Relaxed structures from a DFT study of Co on Ir's site at the 1/2⟨110⟩ 60° dislocation in Ir (Fm-3m)

They can include metastable forms and reference structures, such as a clean host or a free molecule. Learned potentials proposed many of the starting structures, and made any amorphous part.

The defect in the dipole's cell (CoIr629, net moment 2 μB), relaxed in PBEsol with the first 426 atoms held:
630
Lattice="41.2196 0 -0.6772 1.2199 26.5685 0.7014 0 0 8.1259" pbc="T T T"
Ir 24.336 1.26 -0.314
Ir 26.027 3.374 -0.24
Ir 32.51 5.323 -0.163
Ir 27.737 5.492 -0.171
Ir 22.82 5.698 -0.175
Ir 40.429 3.069 -0.131
Ir 37.247 5.254 -0.142
Ir 34.148 7.5 -0.118
Ir 38.822 7.468 -0.115
Ir 29.502 7.641 -0.119
Ir 24.94 7.872 -0.109
Ir 20.484 8.04 -0.073
Ir 35.735 9.694 -0.085
Ir 40.367 9.702 -0.11
Ir 31.114 9.81 -0.072
Ir 26.536 10.019 -0.053
Ir 16.011 7.983 0.024
Ir 21.998 10.23 -0.01
Ir 28.119 12.183 -0.007
Ir 23.564 12.403 0.025
Ir 17.475 10.246 0.074
Ir 19.005 12.484 0.07
Ir 25.146 14.57 0.064
Ir 15.953 14.682 0.139
Ir 20.551 14.695 0.09
Ir 22.118 16.889 0.12
Ir 12.946 10.178 0.213
Ir 14.444 12.432 0.158
Ir 11.351 14.57 0.23
Ir 23.715 19.074 0.159
Ir 11.497 7.925 0.259
Ir 9.859 12.287 0.304
Ir 23.893 25.694 0.313
Ir 8.376 9.992 0.387
Ir 5.27 12.09 0.448
Ir 6.76 14.384 0.36
Ir 2.274 7.549 0.544
Ir 6.922 7.704 0.468
Ir 3.773 9.811 0.503
Ir 2.463 0.949 0.604
Ir 3.997 3.19 0.607
Ir 0.762 5.301 0.563
Ir 5.506 5.436 0.586
Ir 0.671 11.952 0.553
Ir 7.292 1.122 0.678
Ir 8.803 3.365 0.669
Ir 10.305 5.602 0.677
Ir 12.145 1.304 0.775
Ir 17.028 1.386 0.948
Ir 13.699 3.519 0.879
Ir 21.9 1.357 1.022
Ir 18.641 3.585 1.041
Ir 23.597 3.489 1.104
Ir 15.245 5.711 1.092
Ir 34.88 5.274 1.2
Ir 39.614 5.263 1.228
Ir 30.131 5.398 1.186
Ir 25.317 5.599 1.183
Ir 20.22 5.746 1.175
Ir 36.484 7.469 1.239
Ir 41.159 7.496 1.235
Ir 31.819 7.558 1.235
Ir 27.206 7.746 1.238
Ir 18.258 8.008 1.315
Ir 22.705 7.995 1.259
Ir 33.421 9.737 1.276
Ir 38.051 9.682 1.26
Ir 28.818 9.905 1.289
Ir 24.265 10.141 1.319
Ir 19.733 10.259 1.379
Ir 25.842 12.299 1.363
Ir 21.284 12.469 1.398
Ir 22.851 14.649 1.43
Ir 5.482 23.209 1.39
Ir 6.988 25.452 1.382
Ir 13.752 7.978 1.495
Ir 15.216 10.219 1.49
Ir 16.726 12.467 1.462
Ir 13.652 14.636 1.533
Ir 18.251 14.704 1.465
Ir 24.428 16.827 1.468
Ir 15.171 16.891 1.512
Ir 19.802 16.921 1.481
Ir 12.038 19.034 1.535
Ir 16.707 19.131 1.51
Ir 21.382 19.122 1.511
Ir 8.789 21.141 1.481
Ir 13.537 21.285 1.504
Ir 18.272 21.353 1.531
Ir 10.291 23.387 1.456
Ir 15.081 23.522 1.514
Ir 11.82 25.629 1.454
Ir 12.154 12.372 1.579
Ir 9.054 14.484 1.645
Ir 10.546 16.768 1.584
Ir 7.398 18.868 1.626
Ir 23.007 21.306 1.554
Ir 24.653 23.467 1.613
Ir 19.867 23.557 1.579
Ir 16.652 25.742 1.564
Ir 21.483 25.749 1.647
Ir 9.222 7.81 1.74
Ir 10.664 10.097 1.656
Ir 7.565 12.187 1.735
Ir 5.95 16.577 1.71
Ir 6.079 9.893 1.807
Ir 4.466 14.286 1.794
Ir 1.602 3.119 1.934
Ir 3.131 5.362 1.928
Ir 4.603 7.618 1.871
Ir 1.461 9.747 1.895
Ir 2.972 12.011 1.86
Ir 4.875 1.031 1.997
Ir 6.399 3.274 1.99
Ir 7.892 5.521 1.958
Ir 9.719 1.218 2.072
Ir 11.224 3.461 2.081
Ir 14.583 1.353 2.225
Ir 19.468 1.397 2.347
Ir 16.165 3.555 2.34
Ir 12.782 5.647 2.277
Ir 24.336 1.26 2.395
Ir 21.138 3.581 2.435
Ir 26.027 3.374 2.469
Ir 32.51 5.323 2.546
Ir 27.737 5.492 2.538
Ir 17.706 5.741 2.507
Ir 22.82 5.698 2.534
Ir 40.429 3.069 2.577
Ir 37.247 5.254 2.567
Ir 34.148 7.5 2.59
Ir 38.822 7.468 2.594
Ir 29.502 7.641 2.589
Ir 24.94 7.872 2.6
Ir 20.484 8.04 2.636
Ir 35.735 9.694 2.624
Ir 40.367 9.702 2.598
Ir 31.114 9.81 2.636
Ir 16.011 7.983 2.732
Ir 26.536 10.019 2.656
Ir 21.998 10.23 2.698
Ir 28.119 12.183 2.702
Ir 23.564 12.403 2.733
Ir 4.559 25.355 2.693
Ir 17.475 10.246 2.783
Ir 19.005 12.484 2.778
Ir 25.146 14.57 2.772
Ir 15.953 14.682 2.848
Ir 20.551 14.695 2.799
Ir 17.486 16.921 2.847
Ir 22.118 16.889 2.828
Ir 6.395 21.055 2.807
Ir 11.166 21.22 2.848
Ir 7.888 23.301 2.78
Ir 12.688 23.464 2.837
Ir 9.407 25.544 2.772
Ir 12.946 10.178 2.922
Ir 14.444 12.432 2.867
Ir 11.351 14.57 2.938
Ir 12.857 16.839 2.896
Ir 9.711 18.96 2.923
Ir 14.371 19.093 2.871
Ir 19.045 19.142 2.863
Ir 23.715 19.074 2.867
Ir 15.905 21.333 2.87
Ir 20.639 21.343 2.898
Ir 17.475 23.554 2.904
Ir 14.233 25.7 2.857
Ir 11.497 7.925 2.968
Ir 9.859 12.287 3.013
Ir 8.244 16.68 2.993
Ir 22.258 23.529 2.953
Ir 23.893 25.694 3.022
Ir 19.07 25.762 2.969
Ir 8.376 9.992 3.096
Ir 6.76 14.384 3.069
Ir 5.106 18.754 3.079
Ir 6.922 7.704 3.177
Ir 3.773 9.811 3.212
Ir 5.27 12.09 3.156
Ir 2.463 0.949 3.312
Ir 3.997 3.19 3.316
Ir 0.762 5.301 3.272
Ir 5.506 5.436 3.295
Ir 2.274 7.549 3.253
Ir 0.671 11.952 3.262
Ir 7.292 1.122 3.386
Ir 8.803 3.365 3.377
Ir 10.305 5.602 3.386
Ir 12.145 1.304 3.484
Ir 13.699 3.519 3.587
Ir 17.028 1.386 3.657
Ir 21.9 1.357 3.731
Ir 18.641 3.585 3.749
Ir 23.597 3.489 3.813
Ir 15.245 5.711 3.801
Ir 34.88 5.274 3.908
Ir 39.614 5.263 3.937
Ir 30.131 5.398 3.894
Ir 25.317 5.599 3.892
Ir 20.22 5.746 3.883
Ir 36.484 7.469 3.947
Ir 41.159 7.496 3.944
Ir 31.819 7.558 3.943
Ir 27.206 7.746 3.947
Ir 18.258 8.008 4.023
Ir 22.705 7.995 3.968
Ir 33.421 9.737 3.985
Ir 38.051 9.682 3.968
Ir 28.818 9.905 3.998
Ir 24.265 10.141 4.028
Ir 19.733 10.259 4.088
Ir 25.842 12.299 4.071
Ir 21.284 12.469 4.106
Ir 22.851 14.649 4.139
Ir 5.482 23.209 4.098
Ir 6.988 25.452 4.091
Ir 13.752 7.978 4.203
Ir 15.216 10.219 4.199
Ir 16.726 12.467 4.17
Ir 13.652 14.636 4.241
Ir 18.251 14.704 4.174
Ir 24.428 16.827 4.177
Ir 15.171 16.891 4.221
Ir 19.802 16.921 4.19
Ir 12.038 19.034 4.244
Ir 16.707 19.132 4.218
Ir 21.382 19.122 4.219
Ir 8.789 21.141 4.19
Ir 13.537 21.285 4.213
Ir 18.272 21.353 4.239
Ir 10.291 23.387 4.164
Ir 15.081 23.522 4.222
Ir 11.82 25.629 4.163
Ir 12.154 12.372 4.288
Ir 10.546 16.768 4.292
Ir 7.398 18.868 4.335
Ir 23.007 21.306 4.263
Ir 24.653 23.467 4.322
Ir 19.867 23.557 4.287
Ir 16.652 25.742 4.273
Ir 9.222 7.81 4.449
Ir 10.664 10.097 4.365
Ir 7.565 12.187 4.444
Ir 9.054 14.484 4.353
Ir 5.95 16.577 4.419
Ir 21.483 25.749 4.355
Ir 6.079 9.893 4.516
Ir 4.466 14.286 4.503
Ir 1.602 3.119 4.642
Ir 3.131 5.362 4.637
Ir 4.603 7.618 4.579
Ir 1.461 9.747 4.604
Ir 2.972 12.011 4.569
Ir 4.875 1.031 4.705
Ir 6.399 3.274 4.699
Ir 7.892 5.521 4.667
Ir 9.719 1.218 4.78
Ir 11.224 3.461 4.79
Ir 14.583 1.353 4.933
Ir 16.165 3.555 5.048
Ir 12.782 5.647 4.985
Ir 24.336 1.26 5.103
Ir 19.468 1.397 5.056
Ir 21.138 3.581 5.144
Ir 26.027 3.374 5.178
Ir 27.737 5.492 5.246
Ir 17.706 5.741 5.216
Ir 22.82 5.698 5.243
Ir 40.429 3.069 5.286
Ir 32.51 5.323 5.254
Ir 37.247 5.254 5.275
Ir 34.148 7.5 5.299
Ir 38.822 7.468 5.302
Ir 29.502 7.641 5.298
Ir 24.94 7.872 5.308
Ir 20.484 8.04 5.344
Ir 35.735 9.694 5.333
Ir 40.367 9.702 5.307
Ir 31.114 9.81 5.345
Ir 16.011 7.983 5.441
Ir 26.536 10.019 5.365
Ir 21.998 10.23 5.407
Ir 28.119 12.183 5.411
Ir 23.564 12.403 5.442
Ir 4.559 25.355 5.402
Ir 17.475 10.246 5.492
Ir 19.005 12.484 5.487
Ir 25.146 14.57 5.481
Ir 20.551 14.695 5.508
Ir 22.118 16.889 5.537
Ir 6.395 21.055 5.516
Ir 7.888 23.301 5.489
Ir 12.688 23.464 5.546
Ir 9.407 25.544 5.481
Ir 12.946 10.178 5.63
Ir 14.444 12.432 5.576
Ir 11.351 14.57 5.647
Ir 15.953 14.682 5.556
Ir 12.857 16.839 5.605
Ir 17.486 16.921 5.556
Ir 9.711 18.96 5.631
Ir 14.371 19.093 5.58
Ir 19.045 19.142 5.572
Ir 23.715 19.074 5.576
Ir 11.166 21.22 5.557
Ir 15.905 21.333 5.579
Ir 20.639 21.343 5.607
Ir 17.475 23.554 5.613
Ir 14.233 25.7 5.565
Ir 11.497 7.925 5.676
Ir 9.859 12.287 5.722
Ir 8.244 16.68 5.702
Ir 22.258 23.529 5.662
Ir 23.893 25.694 5.73
Ir 19.07 25.762 5.678
Ir 8.376 9.992 5.804
Ir 6.76 14.384 5.778
Ir 5.106 18.754 5.788
Ir 6.922 7.704 5.885
Ir 3.773 9.811 5.921
Ir 5.27 12.09 5.865
Ir 2.463 0.949 6.021
Ir 3.997 3.19 6.024
Ir 0.762 5.301 5.981
Ir 5.506 5.436 6.003
Ir 2.274 7.549 5.961
Ir 0.671 11.952 5.971
Ir 7.292 1.122 6.095
Ir 8.803 3.365 6.086
Ir 10.305 5.602 6.094
Ir 12.145 1.304 6.192
Ir 13.699 3.519 6.296
Ir 17.028 1.386 6.366
Ir 21.9 1.357 6.439
Ir 23.597 3.489 6.521
Ir 18.641 3.585 6.458
Ir 15.245 5.711 6.509
Ir 34.88 5.274 6.617
Ir 39.614 5.263 6.645
Ir 30.131 5.398 6.603
Ir 25.317 5.599 6.6
Ir 20.22 5.746 6.592
Ir 36.484 7.469 6.656
Ir 41.159 7.496 6.652
Ir 31.819 7.558 6.652
Ir 27.206 7.746 6.655
Ir 18.258 8.008 6.732
Ir 22.705 7.995 6.677
Ir 33.421 9.737 6.694
Ir 38.051 9.682 6.677
Ir 28.818 9.905 6.707
Ir 24.265 10.141 6.737
Ir 19.733 10.259 6.796
Ir 25.842 12.299 6.78
Ir 21.284 12.469 6.815
Ir 22.851 14.649 6.848
Ir 5.482 23.209 6.807
Ir 6.988 25.452 6.799
Ir 13.752 7.978 6.912
Ir 15.216 10.219 6.908
Ir 16.726 12.467 6.879
Ir 18.251 14.704 6.882
Ir 24.428 16.827 6.886
Ir 15.171 16.891 6.929
Ir 19.802 16.921 6.899
Ir 16.707 19.132 6.927
Ir 21.382 19.122 6.928
Ir 8.789 21.141 6.899
Ir 13.537 21.285 6.922
Ir 18.272 21.353 6.948
Ir 10.291 23.387 6.873
Ir 15.081 23.522 6.931
Ir 11.82 25.629 6.871
Ir 12.154 12.372 6.997
Ir 13.652 14.636 6.95
Ir 10.546 16.768 7.001
Ir 7.398 18.868 7.043
Ir 12.038 19.034 6.952
Ir 23.007 21.306 6.971
Ir 24.653 23.467 7.03
Ir 19.867 23.557 6.996
Ir 16.652 25.742 6.982
Ir 10.664 10.097 7.074
Ir 9.054 14.484 7.062
Ir 5.95 16.577 7.128
Ir 21.483 25.749 7.064
Ir 9.222 7.81 7.158
Ir 6.079 9.893 7.224
Ir 7.565 12.187 7.153
Ir 4.466 14.286 7.211
Ir 3.131 5.362 7.346
Ir 4.603 7.618 7.288
Ir 1.461 9.747 7.313
Ir 2.972 12.011 7.277
Ir 4.875 1.031 7.414
Ir 1.602 3.119 7.351
Ir 6.399 3.274 7.407
Ir 7.892 5.521 7.376
Ir 9.719 1.218 7.489
Ir 11.224 3.461 7.498
Ir 14.583 1.353 7.642
Ir 12.782 5.647 7.694
Ir 19.468 1.397 7.765
Ir 16.165 3.555 7.757
Ir 21.138 3.581 7.852
Ir 17.706 5.741 7.925
Ir 4.559 25.355 8.11
Ir 6.395 21.055 8.225
Ir 7.888 23.301 8.198
Ir 9.407 25.544 8.19
Ir 12.857 16.839 8.313
Ir 17.486 16.921 8.265
Ir 9.711 18.96 8.34
Ir 14.371 19.093 8.289
Ir 19.045 19.142 8.28
Ir 11.166 21.22 8.266
Ir 15.905 21.333 8.287
Ir 20.639 21.343 8.316
Ir 12.688 23.464 8.254
Ir 17.475 23.554 8.321
Ir 14.233 25.7 8.274
Ir 8.244 16.68 8.411
Ir 22.258 23.529 8.371
Ir 19.07 25.762 8.387
Ir 5.106 18.754 8.497
Ir 34.021 0.868 -0.26
Ir 29.193 1.037 -0.292
Ir 38.844 0.85 -0.19
Ir 35.643 3.056 -0.192
Ir 30.856 3.167 -0.222
Ir 37.291 11.904 -0.064
Ir 38.822 14.136 -0.054
Ir 40.337 16.38 -0.076
Ir 41.802 18.628 -0.057
Ir 32.693 11.985 -0.033
Ir 34.266 14.161 0.002
Ir 29.709 14.351 0.036
Ir 35.82 16.37 0.027
Ir 31.286 16.513 0.08
Ir 26.727 16.74 0.107
Ir 37.301 18.607 0.096
Ir 32.861 18.658 0.14
Ir 28.339 18.902 0.157
Co 35.256 20.874 0.22
Ir 30.178 21.049 0.21
Ir 25.383 21.24 0.206
Ir 40.243 20.883 0.272
Ir 36.816 22.994 0.339
Ir 31.916 23.149 0.284
Ir 27.057 23.379 0.269
Ir 28.734 25.497 0.338
Ir 3.663 16.477 0.445
Ir 38.468 25.212 0.43
Ir 33.602 25.269 0.368
Ir 2.171 14.211 0.516
Ir 41.783 23.073 0.469
Ir 36.43 0.844 1.122
Ir 31.612 0.937 1.077
Ir 26.767 1.15 1.052
Ir 33.252 3.095 1.145
Ir 28.449 3.264 1.123
Ir 38.034 3.047 1.188
Ir 34.992 11.927 1.308
Ir 39.589 11.916 1.265
Ir 30.401 12.074 1.334
Ir 36.544 14.13 1.332
Ir 41.102 14.161 1.254
Ir 38.078 16.362 1.336
Ir 3.972 20.986 1.341
Ir 2.132 25.279 1.272
Ir 31.986 14.242 1.374
Ir 27.431 14.466 1.405
Ir 33.556 16.409 1.411
Ir 39.545 18.621 1.397
Ir 29.013 16.631 1.451
Ir 35.079 18.614 1.456
Ir 30.616 18.786 1.505
Ir 26.036 19 1.513
Ir 32.629 20.93 1.566
Ir 37.786 20.864 1.587
Ir 27.77 21.151 1.563
Ir 29.474 23.273 1.63
Ir 34.347 23.026 1.655
Ir 39.324 23.041 1.743
Ir 36.027 25.211 1.745
Ir 31.165 25.381 1.704
Ir 26.31 25.604 1.682
Ir 40.913 25.243 1.849
Ir 0.05 0.888 1.905
Ir 1.384 16.41 1.885
Ir 2.838 18.653 1.85
Ir 34.021 0.869 2.449
Ir 29.192 1.038 2.417
Ir 1.489 20.937 2.429
Ir 38.85 0.855 2.52
Ir 35.643 3.055 2.516
Ir 30.857 3.164 2.487
Ir 37.291 11.906 2.645
Ir 40.337 16.381 2.633
Ir 32.693 11.984 2.676
Ir 38.822 14.137 2.655
Ir 34.265 14.16 2.709
Ir 29.709 14.351 2.744
Ir 35.818 16.366 2.731
Ir 41.803 18.626 2.651
Ir 3.049 23.117 2.666
Ir 31.287 16.511 2.788
Ir 26.726 16.74 2.816
Ir 32.86 18.648 2.846
Ir 37.299 18.599 2.801
Ir 28.338 18.901 2.865
Ir 35.261 20.872 2.897
Ir 30.169 21.048 2.921
Ir 25.382 21.24 2.915
Ir 40.257 20.885 2.984
Ir 36.838 23.013 3.042
Ir 31.903 23.151 2.996
Ir 27.057 23.379 2.978
Ir 28.734 25.497 3.046
Ir 38.467 25.214 3.137
Ir 33.599 25.269 3.078
Ir 2.171 14.211 3.224
Ir 3.663 16.477 3.153
Ir 41.788 23.078 3.178
Ir 36.432 0.844 3.83
Ir 31.616 0.927 3.787
Ir 26.767 1.15 3.761
Ir 28.449 3.263 3.831
Ir 38.034 3.048 3.896
Ir 33.252 3.094 3.853
Ir 34.992 11.928 4.016
Ir 39.589 11.916 3.974
Ir 30.401 12.073 4.043
Ir 36.542 14.14 4.041
Ir 41.102 14.161 3.962
Ir 38.079 16.364 4.044
Ir 2.134 25.28 3.981
Ir 31.986 14.239 4.083
Ir 27.431 14.466 4.114
Ir 33.556 16.404 4.12
Ir 39.545 18.622 4.106
Ir 3.97 20.985 4.051
Ir 29.013 16.631 4.159
Ir 35.078 18.583 4.181
Ir 30.616 18.786 4.214
Ir 26.036 19 4.222
Ir 32.645 20.935 4.275
Ir 37.787 20.864 4.295
Ir 27.774 21.152 4.272
Ir 29.47 23.275 4.339
Ir 34.35 23.031 4.374
Ir 31.16 25.382 4.412
Ir 26.31 25.604 4.391
Ir 39.324 23.044 4.452
Ir 36.031 25.213 4.454
Ir 0.05 0.888 4.614
Ir 1.384 16.41 4.594
Ir 2.838 18.653 4.56
Ir 40.912 25.243 4.557
Ir 29.192 1.038 5.127
Ir 1.474 20.936 5.135
Ir 34.022 0.869 5.159
Ir 38.85 0.855 5.228
Ir 35.643 3.055 5.225
Ir 30.856 3.166 5.194
Ir 40.337 16.379 5.341
Ir 37.291 11.907 5.352
Ir 32.693 11.984 5.385
Ir 38.822 14.137 5.363
Ir 34.265 14.159 5.42
Ir 35.819 16.362 5.445
Ir 41.804 18.623 5.359
Ir 3.046 23.116 5.374
Ir 29.709 14.351 5.453
Ir 31.287 16.511 5.498
Ir 26.726 16.74 5.525
Ir 37.298 18.6 5.514
Ir 32.859 18.648 5.555
Ir 28.338 18.9 5.573
Ir 30.168 21.048 5.625
Ir 25.382 21.24 5.623
Ir 35.263 20.871 5.66
Ir 40.253 20.884 5.691
Ir 31.902 23.151 5.7
Ir 27.056 23.379 5.686
Ir 36.835 23.014 5.766
Ir 38.468 25.214 5.847
Ir 33.601 25.265 5.789
Ir 28.734 25.497 5.756
Ir 2.171 14.211 5.933
Ir 3.664 16.477 5.862
Ir 41.786 23.076 5.889
Ir 36.431 0.844 6.539
Ir 31.612 0.937 6.494
Ir 26.767 1.15 6.47
Ir 28.449 3.264 6.54
Ir 38.034 3.047 6.605
Ir 33.252 3.095 6.562
Ir 34.992 11.926 6.725
Ir 39.589 11.916 6.682
Ir 41.102 14.161 6.671
Ir 2.133 25.28 6.69
Ir 30.401 12.074 6.751
Ir 36.544 14.13 6.751
Ir 31.986 14.24 6.792
Ir 27.431 14.466 6.822
Ir 33.556 16.406 6.83
Ir 38.078 16.363 6.754
Ir 39.545 18.623 6.814
Ir 3.973 20.985 6.76
Ir 29.013 16.631 6.867
Ir 35.074 18.596 6.904
Ir 30.617 18.787 6.923
Ir 26.036 19 6.931
Ir 32.621 20.93 6.981
Ir 37.781 20.863 7.002
Ir 27.769 21.152 6.981
Ir 29.473 23.273 7.049
Ir 34.366 23.009 7.097
Ir 31.166 25.38 7.121
Ir 26.31 25.604 7.099
Ir 39.318 23.041 7.161
Ir 36.028 25.209 7.166
Ir 0.05 0.888 7.323
Ir 1.384 16.41 7.303
Ir 2.838 18.654 7.268
Ir 40.911 25.241 7.265
Ir 1.487 20.937 7.844
Ir 3.047 23.117 8.083
